Relaxed surfaces of BiAsTe3 (P21/m)

Miller indices refer to the conventional cell with roughly a = 7.3 Å, b = 4.2 Å, c = 11.3 Å, beta = 101.1°. A slab's termination, or an adsorbate's site, needn't be the most stable one. Unless it was free, the lattice is the bulk crystal's, which may come from another functional.

A (10-1) slab (4 As, 4 Bi and 12 Te atoms), relaxed in RPBE:
20
Lattice="4.2688 0 0 0 12.4345 0 0 0 26.0611" pbc="T T F"
Te 3.202 8.972 7.335
Te 1.067 0.823 7.629
As 1.067 7.084 8.068
Te 3.202 4.967 8.375
Bi 1.067 10.642 9.28
Bi 3.202 1.857 9.581
Te 1.067 7.531 10.679
As 3.202 5.428 11.029
Te 3.202 11.698 11.235
Te 1.067 3.483 11.649
Te 3.202 6.149 14.412
Te 1.067 10.368 14.826
As 1.067 4.203 15.032
Te 3.202 2.101 15.383
Bi 1.067 7.775 16.48
Bi 3.202 11.424 16.782
Te 1.067 4.664 17.686
As 3.202 2.548 17.993
Te 3.202 8.809 18.432
Te 1.067 0.659 18.726

A (10-1) slab with N added as an adsorbate (8 As, 8 Bi, 1 N and 24 Te atoms), relaxed in RPBE with the first 26 atoms held:
41
Lattice="8.5377 0 0 0 12.4345 0 0 0 26.0611" pbc="T T F"
Te 3.202 8.972 6.085
Te 7.47 8.972 6.085
Te 1.067 0.823 6.379
Te 5.336 0.823 6.379
As 1.067 7.084 6.818
As 5.336 7.084 6.818
Te 3.202 4.967 7.125
Te 7.47 4.967 7.125
Bi 1.067 10.642 8.03
Bi 5.336 10.642 8.03
Bi 3.202 1.857 8.331
Bi 7.47 1.857 8.331
Te 1.067 7.531 9.429
Te 5.336 7.531 9.429
As 3.202 5.428 9.779
As 7.47 5.428 9.779
Te 3.202 11.698 9.985
Te 7.47 11.698 9.985
Te 1.067 3.483 10.399
Te 5.336 3.483 10.399
Te 3.202 6.149 13.162
Te 7.47 6.149 13.162
Te 1.067 10.368 13.576
Te 5.336 10.368 13.576
As 1.067 4.203 13.782
As 5.336 4.203 13.782
Te 3.224 2.009 14.198
Te 7.529 2.258 14.394
Bi 5.357 7.73 15.232
Bi 1.039 7.871 15.191
Bi 7.451 11.494 15.506
Bi 3.247 11.309 15.551
Te 5.153 4.743 16.426
Te 1.526 4.882 16.428
As 3.251 2.139 16.872
As 7.491 2.814 17.081
Te 3.204 8.707 17.179
Te 7.465 8.866 17.167
N 8.366 4.368 17.302
Te 5.104 0.264 17.624
Te 1.027 0.708 17.587

A (10-1) slab with N added as an adsorbate (8 As, 8 Bi, 1 N and 24 Te atoms), relaxed in RPBE with the first 26 atoms held:
41
Lattice="8.5377 0 0 0 12.4345 0 0 0 26.0611" pbc="T T F"
Te 3.202 8.972 6.085
Te 7.47 8.972 6.085
Te 1.067 0.823 6.379
Te 5.336 0.823 6.379
As 1.067 7.084 6.818
As 5.336 7.084 6.818
Te 3.202 4.967 7.125
Te 7.47 4.967 7.125
Bi 1.067 10.642 8.03
Bi 5.336 10.642 8.03
Bi 3.202 1.857 8.331
Bi 7.47 1.857 8.331
Te 1.067 7.531 9.429
Te 5.336 7.531 9.429
As 3.202 5.428 9.779
As 7.47 5.428 9.779
Te 3.202 11.698 9.985
Te 7.47 11.698 9.985
Te 1.067 3.483 10.399
Te 5.336 3.483 10.399
Te 3.202 6.149 13.162
Te 7.47 6.149 13.162
Te 1.067 10.368 13.576
Te 5.336 10.368 13.576
As 1.067 4.203 13.782
As 5.336 4.203 13.782
Te 3.154 2.08 14.152
Te 7.455 2.165 14.283
Bi 1.064 7.697 15.24
Bi 5.391 7.786 15.204
Bi 7.58 11.377 15.503
Bi 3.197 11.311 15.572
Te 5.283 4.676 16.448
Te 1.216 4.816 16.42
As 7.468 3.024 16.783
As 3.243 2.092 16.865
N 4.313 0.548 17.058
Te 3.222 8.688 17.189
Te 7.497 8.781 17.183
Te 1.079 0.464 17.523
Te 6.042 0.715 18.109

A (10-1) slab (8 As, 8 Bi and 24 Te atoms), relaxed in RPBE with the first 26 atoms held:
40
Lattice="8.5377 0 0 0 12.4345 0 0 0 26.0611" pbc="T T F"
Te 3.202 8.972 6.085
Te 7.47 8.972 6.085
Te 1.067 0.823 6.379
Te 5.336 0.823 6.379
As 1.067 7.084 6.818
As 5.336 7.084 6.818
Te 3.202 4.967 7.125
Te 7.47 4.967 7.125
Bi 1.067 10.642 8.03
Bi 5.336 10.642 8.03
Bi 3.202 1.857 8.331
Bi 7.47 1.857 8.331
Te 1.067 7.531 9.429
Te 5.336 7.531 9.429
As 3.202 5.428 9.779
As 7.47 5.428 9.779
Te 3.202 11.698 9.985
Te 7.47 11.698 9.985
Te 1.067 3.483 10.399
Te 5.336 3.483 10.399
Te 3.202 6.149 13.162
Te 7.47 6.149 13.162
Te 1.067 10.368 13.576
Te 5.336 10.368 13.576
As 1.067 4.203 13.782
As 5.336 4.203 13.782
Te 3.172 2.09 14.145
Te 7.44 2.101 14.146
Bi 1.106 7.734 15.227
Bi 5.378 7.805 15.208
Bi 3.149 11.397 15.546
Bi 7.475 11.411 15.529
Te 5.309 4.645 16.432
Te 1.057 4.686 16.424
As 7.261 2.567 16.742
As 3.066 2.512 16.751
Te 3.215 8.767 17.179
Te 7.494 8.786 17.175
Te 1.111 0.594 17.464
Te 5.333 0.671 17.479

A (10-1) slab (4 As, 4 Bi and 12 Te atoms), relaxed in r2SCAN+rVV10:
20
Lattice="4.1772 0 0 0 12.1669 0 0 0 24.7916" pbc="T T F"
Te 3.133 8.862 7.234
Te 1.044 0.531 7.265
As 1.044 6.858 7.833
Te 3.133 4.835 7.959
Bi 3.133 1.684 9.125
Bi 1.044 10.329 9.137
Te 1.044 7.27 10.442
As 3.133 5.23 10.662
Te 3.133 11.58 11.045
Te 1.044 3.247 11.143
Te 3.133 5.822 13.649
Te 1.044 9.656 13.747
As 1.044 3.839 14.129
Te 3.133 1.8 14.35
Bi 1.044 7.385 15.667
Bi 3.133 10.907 15.654
Te 1.044 4.234 16.833
As 3.133 2.211 16.958
Te 3.133 8.538 17.527
Te 1.044 0.207 17.557

A (013) slab (8 As, 8 Bi and 24 Te atoms), relaxed in r2SCAN+rVV10:
40
Lattice="7.1661 0 0 -1.9066 16.6556 0 0 0 24.2929" pbc="T T F"
Te 5.053 5.72 7.301
Te -1.38 16.514 7.374
Bi 6.121 2.949 7.567
Te 3.413 10.996 7.589
As 4.803 14.069 7.658
Te 2.401 14.883 8.25
Te 1.664 3.717 8.28
Bi 0.368 6.604 8.391
As 1.442 12.396 8.72
Te -0.383 9.607 8.783
As 4.381 10.388 9.951
Te -1.32 13.528 10.101
Te 3.203 7.961 10.227
Bi 4.66 16.454 10.223
Te 5.274 2.631 10.349
Te -0.306 6.48 11.249
As 0.955 9.031 11.237
Te 1.954 11.826 11.238
Te 2.019 0.654 11.317
Bi 0.884 3.419 11.348
Bi 4.375 13.236 12.945
Te 5.565 10.176 13.044
Te 3.24 16.002 12.976
Te 3.305 4.829 13.055
As 4.304 7.625 13.056
Te -0.014 14.025 13.944
Bi 0.6 0.201 14.07
Te 2.056 8.695 14.066
Te 6.58 3.127 14.192
As 0.879 6.268 14.342
Te 5.643 7.049 15.51
As 3.817 4.259 15.573
Bi 4.892 10.051 15.902
Te 2.859 1.773 16.043
Te 3.596 12.938 16.013
As 0.457 2.587 16.635
Te 1.847 5.659 16.704
Bi -0.861 13.706 16.726
Te 6.64 0.142 16.919
Te 0.207 10.935 16.992

A (013) slab (12 As, 12 Bi and 36 Te atoms), relaxed in r2SCAN+rVV10:
60
Lattice="7.1661 0 0 -1.9066 16.6556 0 0 0 29.7961" pbc="T T F"
Te 5.012 5.773 7.385
Te 3.398 11.032 7.443
Te -1.428 16.6 7.418
Bi 5.998 2.954 7.506
As 4.72 14.131 7.534
Te 1.551 3.693 8.141
Te 2.314 14.919 8.184
Bi 0.381 6.549 8.423
As 1.394 12.388 8.553
Te -0.368 9.632 8.738
As 4.443 10.674 9.875
Te -1.41 13.481 9.915
Te 3.24 8.154 10.142
Bi 4.542 16.461 10.213
Te 5.183 2.611 10.302
Te 1.951 11.911 11.084
As 0.856 9.254 11.153
Te 1.926 0.653 11.296
Bi 0.736 3.468 11.333
Te -0.273 6.51 11.304
As 4.228 7.895 12.645
Te 5.592 10.256 12.716
Te 3.24 4.896 13.027
Bi 4.38 13.379 13.044
Te 3.25 16.142 13.093
Te -0.042 14.089 13.927
Bi 0.676 0.387 14.037
Te 2.063 8.727 14.013
Te 6.759 3.304 14.126
As 1.15 6.107 14.292
As 4.11 4.263 15.504
Te 5.666 7.066 15.67
Te 3.196 1.643 15.783
Bi 4.583 9.983 15.76
Te 3.395 12.936 15.869
Te 0.103 10.883 16.703
Te 2.019 5.474 16.77
Bi -1.027 13.647 16.752
Te 6.833 0.114 17.081
As 1.031 2.475 17.151
Te 5.533 3.86 18.492
Bi 4.523 6.902 18.463
Te 3.333 9.717 18.5
As 4.404 1.116 18.644
Te 1.402 15.114 18.712
Te 0.076 7.759 19.495
Bi -1.189 10.564 19.583
Te 2.019 2.216 19.654
Te 4.763 13.545 19.882
As -1.09 16.351 19.921
Te 5.627 0.738 21.058
As 1.959 14.638 21.243
Bi 4.879 3.821 21.373
Te 1.039 12.106 21.612
Te 3.709 6.677 21.655
Bi -0.739 7.416 22.29
As -1.367 12.894 22.262
Te 0.247 4.597 22.411
Te 4.781 10.425 22.378
Te -0.045 15.994 22.353

A (213) slab (12 As, 12 Bi and 36 Te atoms), relaxed in r2SCAN+rVV10 with the first 24 atoms held:
60
Lattice="11.0067 0 0 -2.7364 14.5824 0 0 0 27.5075" pbc="T T F"
Te -0.916 8.839 11.46
Bi 9.225 5.732 11.662
Bi 3.457 1.434 11.754
Te -0.145 12.909 11.955
Te 8.397 2.82 12.093
As 1.528 10.313 12.273
Te 2.992 7.997 12.514
Te 3.784 11.96 12.948
As 5.247 9.644 13.188
Te 1.115 2.554 13.368
Te 6.92 7.048 13.506
Bi 6.054 3.94 13.708
Bi -2.449 14.225 13.8
Te 7.691 11.118 14.001
Te 5.226 1.029 14.139
As 9.364 8.521 14.32
Te -0.179 6.205 14.56
Te 0.613 10.169 14.994
As 2.077 7.853 15.234
Te 8.951 0.763 15.415
Te 3.75 5.256 15.553
Bi 2.884 2.149 15.754
Bi 5.387 12.434 15.846
Te 4.521 9.326 16.047
Te -0.027 7.928 7.092
Bi 9.871 5.211 7.671
Te 8.983 2.031 7.83
Te -1.921 11.55 8.478
As 7.606 14.492 8.603
Te 1.68 0.992 8.927
Te 7.601 6.162 9.266
As 0.069 13.112 9.299
Te 2.181 10.698 9.45
Bi 1.248 7.679 9.606
Bi 6.714 2.898 9.696
Te 5.599 0.177 9.827
Te 0.594 4.667 9.934
As 4.316 12.045 10.329
Te 6.001 9.834 10.445
As 8.114 11.469 10.964
Te 6.773 13.863 11.062
Te 4.318 4.327 11.306
Te -0.713 13.838 16.202
Te 7.838 4.302 16.446
As 6.497 6.696 16.543
Te 8.61 8.331 17.062
As -0.711 6.12 17.179
Te 3.011 13.498 17.574
Te 0.742 3.406 17.681
Bi 10.634 0.685 17.812
Bi 2.357 10.486 17.901
Te 1.423 7.468 18.058
As 3.536 5.054 18.208
Te 7.01 12.003 18.242
Te 4.661 2.591 18.581
As 7.005 3.674 18.904
Te 5.526 6.615 19.029
Te 8.364 1.552 19.678
Bi 4.741 12.954 19.837
Te 3.632 10.237 20.415

A (011) slab (6 As, 6 Bi and 18 Te atoms), relaxed in r2SCAN+rVV10:
30
Lattice="7.1661 0 0 -1.9066 11.7397 0 0 0 25.425" pbc="T T F"
Te -0.245 5.599 7.216
Te 5.016 1.456 7.675
As 4.063 7.169 8.238
Bi 0.256 2.87 8.298
Te 1.89 8.654 8.674
Te 3.187 4.859 9.232
Bi 4.213 10.941 9.206
Te 1.776 0.16 9.562
As 0.692 6.349 9.566
Te 5.544 7.945 10.27
Te -0.413 3.83 10.997
As 4.094 5.476 11.682
Te 3.31 11.711 11.889
Bi 0.85 1.159 12.149
Te 1.987 7.024 12.482
Te 3.272 3.229 12.943
Bi 4.41 9.094 13.276
Te 0.043 10.282 13.536
As 1.165 4.778 13.743
Te 5.672 6.423 14.428
Te -0.284 2.308 15.155
As 4.567 3.905 15.859
Te 3.483 10.093 15.863
Te 2.073 5.395 16.193
Bi -0.86 11.053 16.219
Te 3.369 1.599 16.751
Bi 5.003 7.383 17.127
As 1.197 3.084 17.187
Te 0.244 8.797 17.75
Te 5.504 4.654 18.209

A (015) slab (12 As, 12 Bi and 36 Te atoms), relaxed in r2SCAN+rVV10 with the first 24 atoms held:
60
Lattice="7.1661 0 0 -1.9066 23.5921 0 0 0 26.0945" pbc="T T F"
Bi 0.777 10.907 11.052
Te 3.239 15.659 11.115
Te 2.021 22.725 11.094
Bi 6.389 3.885 11.157
As 4.269 18.291 11.634
Te 5.226 6.62 11.874
Te -0.328 13.782 12.033
Te -1.579 20.904 12.119
Te 1.94 4.474 12.278
As 0.991 16.395 12.518
Bi 0.777 7.209 12.995
Te 2.021 19.027 13.037
Bi 6.389 0.187 13.1
Te 3.239 11.961 13.058
As 4.269 14.593 13.577
Te 5.226 2.922 13.816
Te -0.328 10.084 13.976
Te 5.588 17.206 14.061
Te 1.94 0.776 14.221
As 0.991 12.697 14.46
Bi 0.777 3.511 14.937
Te 3.239 8.263 15
Te 2.021 15.329 14.979
Bi 4.483 20.081 15.042
Te 3.327 22.945 7.306
Bi 5.977 11.529 7.532
Te 5.164 14.265 7.904
As 6.285 1.787 8.054
Te -0.323 21.024 8.184
Te 1.617 11.856 8.264
Te 0.277 4.774 8.375
As 3.084 0.081 8.81
Te 4.067 2.696 9.058
Bi 6.394 7.325 9.215
Te 3.273 19.328 9.174
Bi 0.501 14.725 9.294
As 4.565 21.7 9.574
Te 5.14 10.463 10.09
Te -0.303 17.509 10.102
Te 0.497 1.077 10.24
Te 1.852 8.142 10.268
As 0.972 20.131 10.469
As 4.288 10.857 15.626
Te 3.408 22.846 15.827
Te -0.497 6.319 15.854
Te 5.563 13.479 15.992
Te 0.12 20.525 16.005
As 0.694 9.288 16.52
Bi 4.759 16.263 16.801
Bi 0.772 0.071 16.88
Te 1.987 11.66 16.92
Te 3.099 4.7 17.036
As 4.082 7.315 17.284
Te 6.889 2.622 17.72
Te 3.642 19.132 17.831
Te 5.583 9.964 17.911
As 0.881 5.609 18.04
Te 0.096 16.723 18.191
Bi -0.717 19.46 18.563
Te 1.933 8.043 18.788

A (310) slab (10 As, 10 Bi and 30 Te atoms), relaxed in r2SCAN+rVV10:
50
Lattice="11.1358 0 0 1.2269 14.3835 0 0 0 26.9212" pbc="T T F"
Te 1.538 12.387 6.981
Te 5.156 9.813 8.015
Te 7.873 4.444 8.827
As 6.623 6.839 8.76
Bi 11.002 13.926 8.841
Te 0.519 1.737 9.296
Bi 2.759 11.197 9.253
Te 4.796 13.21 9.877
As 6.221 10.733 10.193
Te 4.534 6.278 10.255
Te 7.96 8.276 10.511
As 6.117 3.528 10.642
Te 7.332 1.103 10.805
Bi 9.718 3.041 11.176
Te 11.631 12.481 11.279
Te 0.704 5.351 11.35
Bi 1.501 0.146 11.876
Te 4.56 9.81 12.14
Te 3.641 2.452 12.243
As 5.93 7.369 12.339
Te 8.028 12.031 12.699
As 5.133 0.013 12.798
Te 7.259 4.58 12.845
Bi 9.788 6.927 12.999
Te 11.64 9.222 13.18
Te 10.632 1.696 13.741
Bi 1.348 3.991 13.922
Te 3.877 6.338 14.076
As 6.003 10.905 14.123
Te 4.335 13.27 14.222
As 5.206 3.549 14.582
Te 7.495 8.466 14.679
Te 6.576 1.108 14.781
Bi 9.635 10.772 15.045
Te 10.432 5.567 15.571
Te 11.867 12.821 15.642
Bi 1.418 7.877 15.745
Te 3.804 9.815 16.116
As 5.019 7.39 16.28
Te 3.176 2.642 16.41
As 4.915 0.185 16.728
Te 6.602 4.64 16.666
Te 7.566 12.091 17.044
Te 10.617 9.181 17.625
Bi 9.603 14.105 17.668
Te 3.263 6.474 18.095
Bi 1.361 11.375 18.08
As 4.513 4.079 18.161
Te 5.979 1.105 18.906
Te 10.824 12.915 19.94

A (21-1) slab (8 As, 8 Bi and 24 Te atoms), relaxed in r2SCAN+rVV10:
40
Lattice="11.0067 0 0 -4.4119 11.0449 0 0 0 26.9138" pbc="T T F"
Te 4.759 11.008 7.158
Te 2.158 7.238 8.27
Bi -0.602 1.989 8.84
Te 8.163 3.84 9.112
As -0.005 5.891 9.126
Te 5.942 7.191 9.359
Bi 3.939 9.691 9.6
Te 5.797 0.443 9.825
As 3.658 6.05 10.195
Te -1.176 7.55 10.807
Te 1.122 4.232 10.86
Te 10.07 0.477 11.329
As 7.4 6.002 11.45
Bi 7.463 2.17 11.529
Te 5.219 4.262 12.073
Te 2.97 7.69 12.226
Bi 0.501 10.052 12.31
Te 2.579 0.815 12.718
As 0.258 5.957 12.824
Te 6.788 7.831 13.358
Te 9.138 4.467 13.556
As 4.661 6.342 14.09
Te 6.753 0.438 14.196
Bi 4.419 2.247 14.603
Te 1.95 4.608 14.688
Te -0.299 8.037 14.84
Bi -2.543 10.129 15.385
As -2.481 6.296 15.464
Te 10.268 0.776 15.585
Te 6.095 4.749 16.106
Te 3.797 8.067 16.054
As 1.261 6.248 16.719
Te 3.534 0.81 17.089
Bi 0.981 2.607 17.314
Te -1.022 5.107 17.555
As 4.924 6.407 17.788
Te -3.244 8.458 17.802
Bi 5.521 10.309 18.073
Te 2.762 5.06 18.644
Te 0.16 1.29 19.756

A (21-1) slab (12 As, 12 Bi and 36 Te atoms), relaxed in r2SCAN+rVV10:
60
Lattice="11.0067 0 0 -4.4119 11.0449 0 0 0 32.3168" pbc="T T F"
Te 9.07 0.094 7.13
Te 2.217 7.271 8.211
Bi -0.682 2.124 8.804
As 0.045 5.969 9.086
Te 8.052 3.952 9.185
Te 5.969 7.267 9.403
Bi 3.947 9.745 9.569
Te 5.785 0.429 9.84
As 3.667 6.114 10.174
Te 1.146 4.284 10.764
Te -1.113 7.554 10.872
Te 10.087 0.565 11.269
As 7.409 5.952 11.483
Bi 7.442 2.158 11.571
Te 5.222 4.299 12.107
Te 2.989 7.74 12.199
Bi 0.611 9.992 12.327
Te 2.671 0.844 12.649
As 0.266 6.013 12.828
Te 9.119 4.502 13.496
Te 6.74 7.813 13.482
Te 6.822 0.444 14.195
As 4.45 6.214 14.325
Bi 4.456 2.285 14.593
Te 2.085 4.568 14.736
Te -0.355 8.018 14.847
Bi -2.633 10.266 15.081
Te 10.443 1.204 15.312
As 8.295 6.425 15.308
Te 3.583 8.12 16.144
Te 6.002 4.805 16.173
Te 3.553 0.676 17.005
As 1.29 6.5 17.009
Bi 1.211 2.659 17.235
Te -1.067 4.907 17.47
Te 7.5 8.357 17.58
Bi 5.129 10.639 17.724
As 5.135 6.711 17.992
Te 7.175 1.436 18.121
Te 2.845 5.112 18.835
Te 0.466 8.423 18.821
As -1.688 6.912 19.489
Te 0.32 1.036 19.668
Bi 8.974 2.933 19.99
Te 6.596 5.185 20.118
Te 4.363 8.626 20.209
Bi 2.143 10.767 20.746
As 2.176 6.973 20.834
Te 3.91 1.315 21.048
Te -0.309 5.37 21.445
Te -2.568 8.641 21.553
As 5.918 6.81 22.143
Te 8.212 1.451 22.477
Bi 5.638 3.18 22.748
Te 3.616 5.658 22.914
Te 1.533 8.973 23.132
As -1.467 6.956 23.231
Bi -0.74 10.801 23.513
Te 7.368 5.653 24.106
Te 4.926 1.786 25.187

A (114) slab (10 As, 10 Bi and 30 Te atoms), relaxed in r2SCAN+rVV10 with the first 18 atoms held:
50
Lattice="8.2947 0 0 -1.5275 18.9047 0 0 0 24.8281" pbc="T T F"
Te 6.479 9.916 10.949
Te 2.318 9.957 10.993
Te 6.865 15.719 11.15
Bi -1.382 18.772 11.315
Bi 2.415 13.16 11.419
Te 2.462 16.212 11.584
Te 0.243 3.07 11.741
Te 4.376 3.111 11.785
As 2.434 4.953 12.418
As 6.318 5.135 12.41
Te 4.375 6.977 13.043
Te 0.214 7.018 13.087
Te 4.762 12.78 13.244
Bi 4.809 15.833 13.409
Bi 0.311 10.221 13.513
Te 0.358 13.273 13.679
Te 6.434 0.131 13.835
Te 2.272 0.172 13.879
Te 0.055 3.342 7.248
Bi 8.008 0.517 7.378
Te 4.512 8.885 7.643
Te 0.135 9.019 7.695
As 6.38 10.721 8.452
As 1.872 10.972 8.569
Te 0.57 18.781 8.91
Te 4.32 12.978 8.991
Te 0.182 12.892 9.195
Bi 2.079 3.058 9.35
Bi 4.481 15.901 9.447
Te 2.318 6.089 9.54
Te 6.094 0.393 9.613
Te 6.441 5.972 9.673
As 4.51 7.853 10.109
As 0.008 7.894 10.193
As 0.449 2.194 14.635
As 4.241 2.235 14.719
Te 2.31 4.116 15.155
Te 2.657 9.695 15.215
Te 6.433 3.999 15.289
Bi 2.742 13.092 15.381
Bi 6.673 7.03 15.478
Te -1.253 16.101 15.633
Te 2.903 16.014 15.837
Te 6.653 10.212 15.918
As 5.352 18.021 16.259
As 0.844 18.272 16.376
Te 0.322 1.069 17.133
Te 4.239 1.203 17.185
Bi 0.743 9.571 17.45
Te 0.402 6.746 17.58

A (11-2) slab (8 As, 8 Bi and 24 Te atoms), relaxed in r2SCAN+rVV10 with the first 18 atoms held:
40
Lattice="8.2947 0 0 2.4403 12.6304 0 0 0 26.8166" pbc="T T F"
Te 6.359 9.817 11.549
Te 2.198 9.866 11.512
Bi 8.486 12.4 11.503
Te 3.989 2.029 11.618
Te 8.393 1.547 12.064
Te 8.463 6.389 12.133
Bi 6.336 3.807 12.178
Te 4.33 6.341 12.17
As 8.301 9.002 13.317
As 4.417 8.992 13.5
Bi 3.942 1.557 14.638
Te 8.389 11.654 14.647
Te 4.255 11.605 14.683
Te 1.886 3.817 14.752
Te 6.289 3.335 15.199
Bi 4.233 5.595 15.313
Te 2.226 8.129 15.305
Te 6.36 8.177 15.268
As 8.498 5.413 7.729
Te 4.294 7.977 8.408
Te 8.45 7.955 8.471
Te 6.185 0.163 8.553
Bi 2.705 10.483 8.609
Te 4.788 12.418 8.833
Te 6.344 4.578 9.018
Bi 8.551 1.865 9.144
Te 2.256 4.564 9.132
As 2.389 7.102 10.195
As 6.522 7.225 10.362
As 6.197 10.769 16.455
As 10.33 10.892 16.621
Te 8.023 0.8 17.684
Bi 1.727 3.499 17.673
Te 3.935 0.785 17.798
Te 7.931 5.576 17.983
Bi 1.719 7.511 18.207
Te 4.093 5.2 18.264
Te 4.268 10.04 18.346
Te 8.425 10.017 18.408
As 4.221 12.582 19.088

A (100) slab (8 As, 8 Bi and 24 Te atoms), relaxed in r2SCAN+rVV10 with the first 14 atoms held:
40
Lattice="8.3543 0 0 0 11.1358 0 0 0 28.5806" pbc="T T F"
Te 3.133 4.467 12.346
Te 7.31 4.467 12.346
Te 1.044 7.895 12.987
Te 5.221 7.895 12.987
Te 1.044 0.58 14.341
Te 5.221 0.58 14.341
As 3.133 6.413 14.29
As 7.31 6.413 14.29
Bi 3.133 2.657 15.16
Bi 7.31 2.657 15.16
Te 1.044 5.019 15.871
Te 5.221 5.019 15.871
Te 3.133 8.571 16.523
Te 7.31 8.571 16.523
Te 0.999 10.503 7.311
Te 5.267 10.503 7.311
As 7.31 5.25 7.738
Bi 3.133 1.253 8.012
Bi 7.31 1.529 8.332
Te 1 3.908 8.689
Te 5.266 3.908 8.689
Te 3.133 7.375 9.415
Te 7.31 7.301 9.487
Bi 1.114 9.622 10.217
Bi 5.152 9.622 10.217
Te 3.133 0.655 10.913
Te 7.31 0.62 11.08
As 1.093 5.914 11.113
As 5.173 5.914 11.113
Bi 1.108 10.844 17.267
Bi 5.158 10.844 17.267
Te 7.31 1.807 18.026
Te 3.133 1.89 18.038
As 0.84 7.071 18.195
As 5.426 7.071 18.195
Te 7.31 5.6 19.368
Te 3.133 5.857 19.556
Te 0.923 9.168 19.993
Te 5.342 9.168 19.993
As 3.133 8.061 20.957

A (012) slab (8 As, 8 Bi and 24 Te atoms), relaxed in r2SCAN+rVV10 with the first 15 atoms held:
40
Lattice="7.1661 0 0 -1.9066 13.7901 0 0 0 27.5294" pbc="T T F"
Bi 0.777 5.691 11.32
Te -1.579 12.671 11.386
Te 1.94 2.909 11.827
As 4.269 10.098 12.051
Te 3.239 7.493 12.693
Te 2.021 11.358 13.011
As 0.991 8.753 13.653
Te 5.226 2.153 13.877
Te -0.328 6.18 14.318
Bi 4.483 13.161 14.383
Bi 0.777 3.16 14.644
Te 5.588 10.141 14.709
Te 1.94 0.378 15.151
As 4.269 7.567 15.375
Te 3.239 4.962 16.016
Te 5.28 7.369 7.093
Te 0.145 11.261 7.52
Bi 6.176 4.669 7.752
Te 0.507 1.425 8.246
Bi 0.581 8.425 8.158
Te 1.754 5.284 8.461
As 4.644 12.881 8.831
Te 4.173 0.203 9.214
Te 3.364 9.996 9.459
As 1.258 11.573 9.919
Te 5.198 4.681 10.53
Bi 6.399 1.882 10.941
Te -0.375 8.589 10.98
Te 1.968 8.826 16.338
As 0.804 6.418 16.923
Te 3.427 13.31 17.233
Bi 4.823 10.619 17.585
Te -0.459 3.567 17.69
Bi 0.961 0.504 17.932
Te 5.608 7.555 18.032
As 4.204 5.069 18.455
Te 0.088 11.634 18.691
Te 3.123 2.561 19.303
Te 2 6.376 19.552
As 0.979 3.944 19.89

A (014) slab (10 As, 10 Bi and 30 Te atoms), relaxed in r2SCAN+rVV10 with the first 19 atoms held:
50
Lattice="7.1661 0 0 -1.9066 19.9887 0 0 0 26.3228" pbc="T T F"
Bi -1.13 19.987 11.028
Te 5.588 10.051 11.118
Te 6.838 2.954 11.725
Bi 4.483 13.008 11.815
As 0.991 5.602 11.954
Te 2.021 8.272 12.215
Te 3.32 15.8 12.263
Te 3.239 1.241 12.922
Te 0.033 13.703 12.874
As 4.269 3.911 13.183
Bi -1.13 16.495 13.321
Te 5.588 6.56 13.411
Te 4.932 19.451 14.018
Bi 4.483 9.516 14.108
As 0.991 2.111 14.246
Te 2.021 4.781 14.507
Te 3.32 12.308 14.555
Te 0.033 10.211 15.167
Te 1.332 17.738 15.215
Bi 5.887 0.18 7.43
Te 4.901 2.881 7.618
Te 1.49 0.713 8.08
Te 3.235 8.102 8.357
Bi 0.241 3.609 8.869
As 4.422 10.968 8.886
Te 5.514 13.52 8.91
Te -0.484 6.476 9.33
Bi 4.326 16.341 9.558
As 1.255 9.128 9.827
Te 2.097 11.724 9.764
Te 3.216 19.336 10.114
Te -0.157 17.105 10.37
Te 3.121 4.681 10.52
As 4.308 7.111 10.599
As 4.323 0.361 15.612
Te 5.507 3.076 15.583
Bi -1.19 13.039 15.692
Te 4.71 15.888 16.184
Bi 4.842 5.984 16.259
Te 1.996 1.381 16.758
As -1.192 18.952 16.766
Te 3.567 8.842 16.993
Te 0.134 6.631 17.562
Te 1.092 14.4 17.728
As 1.955 17.018 17.673
Bi -0.872 9.417 17.835
Te 3.7 19.796 17.969
Te 4.916 12.563 18.5
As -1.296 15.059 18.506
Te -0.021 18.109 19.046
